Relaxed structures: Pmc21 ScAlN2(110) [wurtzite (10-10)] on P4mm BaTiO3(110)

2 cells of ScAlN2(110) on 3 of BaTiO3(110), with [1-10] along [1-11]; the film is strained by +2.2% and −0.5% in the plane and −1.2% along its normal. The learned potential PET-MAD placed the film on the substrate, for up to three pairs of terminations. DFT then relaxed up to 6 Å on each side of the interface, with the rest of the substrate held and the rest of the film rigid, and the same atoms of each slab alone.

The interface (28 Al, 21 Ba, 56 N, 63 O, 28 Sc and 21 Ti atoms), relaxed in r2SCAN+rVV10:
217
Lattice="4.0379 5.6231 0 -8.0758 5.6231 0 0 0 53.76" pbc="T T F"
O -6.103 7.019 7.338
O -2.065 7.019 7.338
O 1.973 7.019 7.338
Ba -4.04 5.618 8.359
Ba -0.002 5.618 8.359
Ba -4.04 11.241 8.359
O -4.111 2.929 8.521
O -0.074 2.929 8.521
O -4.111 8.552 8.521
Ti -1.979 2.592 8.602
Ti -6.017 8.215 8.602
Ti -1.979 8.215 8.602
O -6.12 4.353 9.845
O -2.082 4.353 9.845
O 1.956 4.353 9.845
O -2.053 1.456 10.009
O -6.091 7.079 10.009
O -2.053 7.079 10.009
Ti -5.972 5.542 11.315
Ti -1.935 5.542 11.315
Ti 2.103 5.542 11.315
O -4.129 5.612 11.313
O -0.091 5.612 11.313
O 3.947 5.612 11.313
Ba 0.016 2.79 11.358
Ba -4.022 8.413 11.358
Ba 0.016 8.413 11.358
O -2.063 4.217 12.74
O 1.974 4.217 12.74
O -6.101 7.029 12.74
O -2.063 7.029 12.74
O 1.974 7.029 12.74
O -2.063 9.841 12.74
Ti -1.951 2.812 14.146
O -0.085 2.812 14.146
Ba -8.063 5.623 14.146
Ba -4.025 5.623 14.146
Ba 0.013 5.623 14.146
Ti -5.989 8.435 14.146
O -4.123 8.435 14.146
Ti -1.951 8.435 14.146
O -0.085 8.435 14.146
O -2.063 4.217 15.552
O 1.974 4.217 15.552
O -6.101 7.029 15.552
O -2.063 7.029 15.552
O 1.974 7.029 15.552
O -2.063 9.841 15.552
Ba -4.025 2.812 16.958
Ba 0.013 2.812 16.958
Ti -5.989 5.623 16.958
O -4.123 5.623 16.958
Ti -1.951 5.623 16.958
O -0.085 5.623 16.958
Ti 2.087 5.623 16.958
O 3.953 5.623 16.958
Ba -4.025 8.435 16.958
O -2.063 4.217 18.364
O 1.974 4.217 18.364
O -6.101 7.029 18.364
O -2.063 7.029 18.364
O 1.974 7.029 18.364
O -2.063 9.841 18.364
Ti -1.951 2.812 19.769
O -0.085 2.812 19.769
Ba -8.063 5.623 19.769
Ba -4.025 5.623 19.769
Ba 0.013 5.623 19.769
Ti -5.989 8.435 19.769
O -4.123 8.435 19.769
Ti -1.951 8.435 19.769
O -0.085 8.435 19.769
O 1.958 7.039 21.148
O -2.068 4.199 21.249
O 1.98 4.257 21.172
O -2.059 7.01 21.21
O -6.104 7.081 21.185
O -2.067 9.832 21.186
Ba 0.062 2.818 22.5
Ti 2.121 5.652 22.519
Ba -4.01 8.432 22.544
Ba -4.075 2.842 22.58
O -4.14 5.641 22.634
Ti -1.92 5.595 22.607
O -0.11 5.599 22.595
O 3.939 5.667 22.563
Ti -6.009 5.603 22.686
O -2.137 1.504 23.856
O 1.996 4.311 23.951
O -1.968 7.071 24.017
O -2.099 9.888 24.015
O -6.105 6.984 24.09
O -2.165 4.299 24.198
Ti -1.741 2.657 25.196
O 0.028 2.797 25.184
Ti 2.058 3.023 25.225
O -4.111 8.495 25.274
Ba -4.171 5.632 25.428
Ti -2.165 8.22 25.433
Ba 0 5.764 25.844
Ba -3.887 11.083 25.866
O -0.509 8.777 26.081
O -1.801 1.437 26.51
O 1.8 3.945 26.718
O -2.39 6.922 26.7
N -6.465 5.035 28.119
Sc -4.66 3.822 28.282
N -0.147 5.345 28.371
N -4.407 8.167 28.414
Sc -1.119 1.516 28.461
Al 1.284 4.16 28.489
Al -2.939 7.085 28.459
N -2.751 2.622 28.858
Sc -5.765 6.855 29.136
N 2.684 5.225 29.167
N -3.543 5.46 29.233
Al -3.829 9.761 29.18
N 0.543 2.577 29.262
Sc -1.713 4.346 29.324
N -1.492 7.892 29.263
Al 0.093 6.88 29.408
Al 0.216 2.819 31.179
Sc 2.295 5.474 31.192
Al -3.874 5.636 31.176
N -5.353 6.782 31.183
Sc -1.823 8.334 31.224
N -3.604 9.525 31.151
N -1.248 4.001 31.271
N 0.443 6.626 31.265
N 1.598 3.742 32.038
N -2.487 6.565 32.038
N -0.443 1.254 32.128
Sc -2.711 2.786 32.067
N -4.477 4.061 32.126
Sc -6.766 5.62 32.104
Al -4.89 8.362 32.077
Al -0.861 5.572 32.151
Al -0.791 1.446 34.034
Sc 1.249 4.117 34.022
Al -4.829 4.258 34.034
N -0.562 5.319 34.004
Sc -2.789 6.928 34.022
N -4.6 8.13 34.004
N -2.278 2.606 34.089
N -6.316 5.418 34.089
N 0.591 2.375 34.898
N -3.447 5.186 34.898
Al -1.836 4.199 34.958
N 2.596 5.502 34.989
Al -5.874 7.01 34.958
Sc 0.317 7.043 34.966
N -1.442 8.314 34.989
Sc -3.721 9.855 34.966
Sc 0.281 2.769 36.883
N -1.53 3.971 36.865
Sc -3.757 5.58 36.883
Al 2.279 5.721 36.894
N -5.568 6.782 36.865
N 0.792 6.881 36.95
Al -1.759 8.533 36.894
N -3.246 9.693 36.95
N -0.377 1.027 37.758
Al -2.804 2.85 37.819
N -4.415 3.839 37.758
N 1.628 4.154 37.849
Al -6.842 5.662 37.819
Sc -0.651 5.695 37.827
N -2.41 6.966 37.849
Sc -4.689 8.507 37.827
Sc -0.687 1.421 39.743
N -2.498 2.623 39.725
Sc -4.725 4.232 39.743
N -6.536 5.434 39.725
Al 1.311 4.373 39.755
N -0.176 5.534 39.81
Al -2.727 7.185 39.755
N -4.214 8.345 39.81
N 2.693 5.302 40.619
N -1.345 8.114 40.619
N 0.66 2.806 40.71
Sc -1.619 4.347 40.688
N -3.377 5.618 40.71
Al 0.266 7.126 40.679
Sc -5.657 7.159 40.688
Al -3.772 9.937 40.679
Al 0.337 3 42.613
Sc 2.375 5.666 42.613
Al -3.701 5.811 42.613
N 0.559 6.871 42.575
Sc -1.663 8.477 42.613
N -3.479 9.683 42.575
N -1.166 4.153 42.682
N -5.204 6.964 42.682
N -0.296 1.428 43.531
Sc -2.618 2.945 43.5
N 1.704 3.932 43.487
N -4.334 4.239 43.531
Sc -6.656 5.756 43.5
Al -0.722 5.774 43.498
N -2.334 6.743 43.487
Al -4.76 8.585 43.498
N -0.405 5.54 45.42
N -4.443 8.352 45.42
Al -0.612 1.603 45.494
N -2.146 2.728 45.528
Sc 1.383 4.297 45.513
Al -4.65 4.415 45.494
N -6.183 5.54 45.528
Sc -2.655 7.109 45.513
Al -1.795 4.45 45.993
Al -5.833 7.261 45.993
N 0.751 2.546 46.343
N -3.287 5.358 46.343
N 2.836 5.606 46.252
N -1.202 8.417 46.252
Sc 0.391 7.245 46.414
Sc -3.647 10.056 46.414

The strained slab of Pmc21 ScAlN2(110) [wurtzite (10-10)] alone (28 Al, 56 N and 28 Sc atoms), relaxed in r2SCAN+rVV10:
112
Lattice="4.0379 5.6231 0 -8.0758 5.6231 0 0 0 32" pbc="T T F"
Sc -0.85 1.299 6.947
Sc -4.888 4.111 6.947
N -0.267 5.338 7.018
N -4.304 8.15 7.018
N -2.504 2.376 7.138
N -6.542 5.188 7.138
Al 1.099 4.256 7.363
Al -2.939 7.067 7.363
Sc -1.729 4.174 7.846
N 2.623 5.152 7.822
Sc -5.767 6.985 7.846
N -1.415 7.963 7.822
N 0.522 2.586 7.941
N -3.516 5.398 7.941
Al 0.176 6.924 7.871
Al -3.862 9.735 7.871
Sc 2.275 5.529 9.845
N 0.447 6.687 9.833
Sc -1.763 8.341 9.845
N -3.591 9.498 9.833
Al 0.185 2.827 9.858
N -1.279 3.996 9.87
Al -3.852 5.638 9.858
N -5.317 6.807 9.87
Sc -2.712 2.804 10.733
N 1.584 3.778 10.671
Sc -6.75 5.615 10.733
Al -0.843 5.581 10.743
N -2.454 6.589 10.671
Al -4.881 8.392 10.743
N -0.432 1.26 10.785
N -4.47 4.072 10.785
N -0.553 5.335 12.648
N -4.591 8.146 12.648
Al -0.782 1.462 12.677
N -2.269 2.623 12.733
Sc 1.258 4.133 12.666
Al -4.82 4.274 12.677
N -6.307 5.434 12.733
Sc -2.78 6.945 12.666
N 0.6 2.391 13.541
N -3.438 5.203 13.541
Al -1.827 4.215 13.602
N 2.605 5.519 13.632
Al -5.865 7.026 13.602
Sc 0.325 7.06 13.61
N -1.433 8.33 13.632
Sc -3.713 9.871 13.61
Sc 0.29 2.785 15.526
N -1.521 3.987 15.508
Sc -3.748 5.597 15.526
Al 2.288 5.737 15.538
N -5.559 6.798 15.508
Al -1.75 8.549 15.538
N 0.801 6.898 15.593
N -3.237 9.709 15.593
N -0.368 1.043 16.402
N -4.406 3.855 16.402
Al -2.795 2.867 16.462
N 1.637 4.171 16.493
Al -6.833 5.678 16.462
Sc -0.643 5.712 16.471
N -2.401 6.982 16.493
Sc -4.681 8.523 16.471
Sc -0.678 1.437 18.387
N -2.489 2.639 18.369
Sc -4.716 4.249 18.387
Al 1.32 4.389 18.399
N -6.527 5.45 18.369
Al -2.718 7.201 18.399
N -0.167 5.55 18.454
N -4.205 8.361 18.454
Sc -1.611 4.364 19.331
N 2.702 5.318 19.263
Al 0.275 7.142 19.323
Sc -5.649 7.175 19.331
N -1.336 8.13 19.263
Al -3.763 9.954 19.323
N 0.669 2.823 19.354
N -3.369 5.634 19.354
N 0.568 6.887 21.218
N -3.47 9.699 21.218
Al 0.346 3.016 21.256
N -1.157 4.169 21.326
Sc 2.384 5.682 21.257
Al -3.692 5.828 21.256
N -5.195 6.981 21.326
Sc -1.654 8.494 21.257
Sc -2.609 2.961 22.144
N 1.712 3.948 22.131
Sc -6.647 5.773 22.144
Al -0.714 5.79 22.142
N -2.326 6.76 22.131
Al -4.751 8.602 22.142
N -0.287 1.444 22.175
N -4.325 4.255 22.175
Al -0.603 1.62 24.137
Al -4.641 4.431 24.137
N -0.396 5.556 24.064
N -4.434 8.368 24.064
N -2.137 2.744 24.171
Sc 1.392 4.314 24.157
N -6.175 5.556 24.171
Sc -2.646 7.125 24.157
Al -1.787 4.466 24.637
Al -5.825 7.278 24.637
N 2.844 5.622 24.896
N -1.194 8.434 24.896
N 0.759 2.562 24.987
N -3.279 5.374 24.987
Sc 0.4 7.261 25.058
Sc -3.638 10.072 25.058
